Relaxed structures: Ir(111) on LaScO3(100) (orthorhombic perovskite structure)

The metal film is strained to fit the substrate, and the learned potential PET-MAD placed it. DFT then relaxed the substrate's upper half and the film's two nearest planes, with the rest of the film rigid.

The strained film alone (56 Ir atoms), relaxed in r2SCAN+rVV10:
56
Lattice="0 5.6646 0 -16.1427 0 0 0 0 30.0891" pbc="T T F"
Ir -6.603 0.06 18.019
Ir -11.202 0.455 18.015
Ir -15.808 0.853 18.016
Ir -4.261 1.22 18.009
Ir -8.883 1.638 18.011
Ir -13.48 2.024 18.008
Ir -1.982 2.482 18.015
Ir -6.578 2.857 18.008
Ir -11.204 3.299 18.02
Ir -15.802 3.664 18.012
Ir -4.282 4.091 18.018
Ir -8.862 4.432 18.006
Ir -13.51 4.911 18.013
Ir -1.964 5.286 18.011
Ir -9.626 0.247 20.166
Ir -14.24 0.651 20.173
Ir -2.706 1.051 20.167
Ir -7.323 1.464 20.175
Ir -11.93 1.861 20.175
Ir -0.401 2.267 20.169
Ir -5.01 2.665 20.166
Ir -9.627 3.081 20.169
Ir -14.236 3.478 20.163
Ir -2.709 3.888 20.173
Ir -7.318 4.288 20.169
Ir -11.931 4.693 20.173
Ir -0.399 5.095 20.169
Ir -5.014 5.504 20.169
Ir -8.062 0.068 22.317
Ir -12.674 0.473 22.317
Ir -1.144 0.877 22.317
Ir -5.756 1.282 22.317
Ir -10.368 1.687 22.317
Ir -14.98 2.091 22.317
Ir -3.45 2.496 22.317
Ir -8.062 2.9 22.317
Ir -12.674 3.305 22.317
Ir -1.144 3.71 22.317
Ir -5.756 4.114 22.317
Ir -10.368 4.519 22.317
Ir -14.98 4.923 22.317
Ir -3.45 5.328 22.317
Ir -11.137 0.338 24.531
Ir -15.749 0.742 24.531
Ir -4.219 1.147 24.531
Ir -8.831 1.552 24.531
Ir -13.443 1.956 24.531
Ir -1.912 2.361 24.531
Ir -6.525 2.765 24.531
Ir -11.137 3.17 24.531
Ir -15.749 3.575 24.531
Ir -4.219 3.979 24.531
Ir -8.831 4.384 24.531
Ir -13.443 4.789 24.531
Ir -1.912 5.193 24.531
Ir -6.525 5.598 24.531

The substrate's slab alone (16 La, 48 O and 16 Sc atoms), relaxed in r2SCAN+rVV10:
80
Lattice="0 5.6646 0 -16.1427 0 0 0 0 30.0891" pbc="T T F"
O -16.024 0.891 5.5
O -12.227 0.891 5.501
O -7.952 0.891 5.5
O -4.155 0.891 5.501
O -14.126 3.338 6.114
O -6.054 3.338 6.114
La -10.09 0.109 6.211
La -2.018 0.109 6.211
Sc -16.042 2.668 6.434
Sc -12.209 2.668 6.433
Sc -7.97 2.668 6.434
Sc -4.138 2.668 6.433
O -10.089 2.457 6.499
O -2.018 2.457 6.499
La -14.126 5.635 6.536
La -6.055 5.635 6.536
O -11.725 4.466 7.526
O -8.454 4.466 7.526
O -3.653 4.466 7.526
O -0.382 4.466 7.526
O -15.73 1.718 8.153
O -12.518 1.719 8.154
O -7.659 1.718 8.153
O -4.447 1.719 8.154
La -10.09 2.933 8.971
La -2.019 2.933 8.971
O -14.125 5.099 9.076
O -6.054 5.099 9.076
Sc -16.12 5.636 9.234
Sc -12.13 5.636 9.233
Sc -8.049 5.636 9.234
Sc -4.059 5.636 9.233
O -10.089 0.529 9.326
O -2.018 0.529 9.326
La -14.125 2.774 9.602
La -6.054 2.774 9.602
O -11.69 3.99 10.446
O -8.489 3.99 10.446
O -3.618 3.99 10.446
O -0.418 3.99 10.446
O -15.725 1.158 10.974
O -12.525 1.158 10.974
O -7.654 1.158 10.974
O -4.453 1.158 10.974
La -10.09 5.606 11.819
La -2.019 5.606 11.819
O -14.126 3.361 12.096
O -6.054 3.361 12.096
Sc -12.085 2.803 12.186
Sc -8.095 2.803 12.186
Sc -4.013 2.803 12.186
Sc -0.024 2.803 12.186
O -10.09 2.267 12.344
O -2.019 2.267 12.344
La -14.125 0.102 12.449
La -6.053 0.102 12.449
O -8.485 4.549 13.267
O -0.414 4.549 13.267
O -11.697 4.551 13.266
O -3.626 4.551 13.266
O -15.762 1.632 13.892
O -12.49 1.633 13.892
O -7.69 1.632 13.892
O -4.419 1.633 13.892
La -10.089 2.802 14.883
La -2.017 2.802 14.883
O -14.126 5.29 14.921
O -6.054 5.29 14.921
Sc -12.006 5.5 14.986
Sc -8.174 5.5 14.986
Sc -3.935 5.5 14.986
Sc -0.102 5.5 14.986
La -14.125 2.941 15.206
La -6.054 2.941 15.206
O -10.09 0.505 15.306
O -2.018 0.505 15.306
O -11.988 3.723 15.918
O -8.191 3.723 15.918
O -3.917 3.723 15.918
O -0.119 3.723 15.918

The strained film alone (56 Ir atoms), relaxed in r2SCAN+rVV10:
56
Lattice="0 5.6646 0 -16.1427 0 0 0 0 30.0891" pbc="T T F"
Ir -0.091 0.193 18.198
Ir -4.703 0.597 18.198
Ir -9.315 1.002 18.198
Ir -13.927 1.407 18.198
Ir -2.397 1.811 18.198
Ir -7.009 2.216 18.198
Ir -11.621 2.62 18.198
Ir -0.091 3.025 18.198
Ir -4.703 3.43 18.198
Ir -9.315 3.834 18.198
Ir -13.927 4.239 18.198
Ir -2.397 4.644 18.198
Ir -7.009 5.048 18.198
Ir -11.621 5.453 18.198
Ir -14.671 0.015 20.352
Ir -3.14 0.42 20.352
Ir -7.753 0.824 20.352
Ir -12.365 1.229 20.352
Ir -0.834 1.634 20.352
Ir -5.446 2.038 20.352
Ir -10.059 2.443 20.352
Ir -14.671 2.847 20.352
Ir -3.14 3.252 20.352
Ir -7.753 3.657 20.352
Ir -12.365 4.061 20.352
Ir -0.834 4.466 20.352
Ir -5.446 4.87 20.352
Ir -10.059 5.275 20.352
Ir -1.581 0.249 22.51
Ir -6.194 0.654 22.51
Ir -10.806 1.058 22.51
Ir -15.418 1.463 22.51
Ir -3.887 1.867 22.51
Ir -8.5 2.272 22.51
Ir -13.112 2.677 22.51
Ir -1.581 3.081 22.51
Ir -6.194 3.486 22.51
Ir -10.806 3.89 22.51
Ir -15.418 4.295 22.51
Ir -3.887 4.7 22.51
Ir -8.5 5.104 22.51
Ir -13.112 5.509 22.51
Ir -0.044 0.114 24.723
Ir -4.656 0.519 24.723
Ir -9.268 0.923 24.723
Ir -13.881 1.328 24.723
Ir -2.35 1.733 24.723
Ir -6.962 2.137 24.723
Ir -11.575 2.542 24.723
Ir -0.044 2.946 24.723
Ir -4.656 3.351 24.723
Ir -9.268 3.756 24.723
Ir -13.881 4.16 24.723
Ir -2.35 4.565 24.723
Ir -6.962 4.969 24.723
Ir -11.575 5.374 24.723
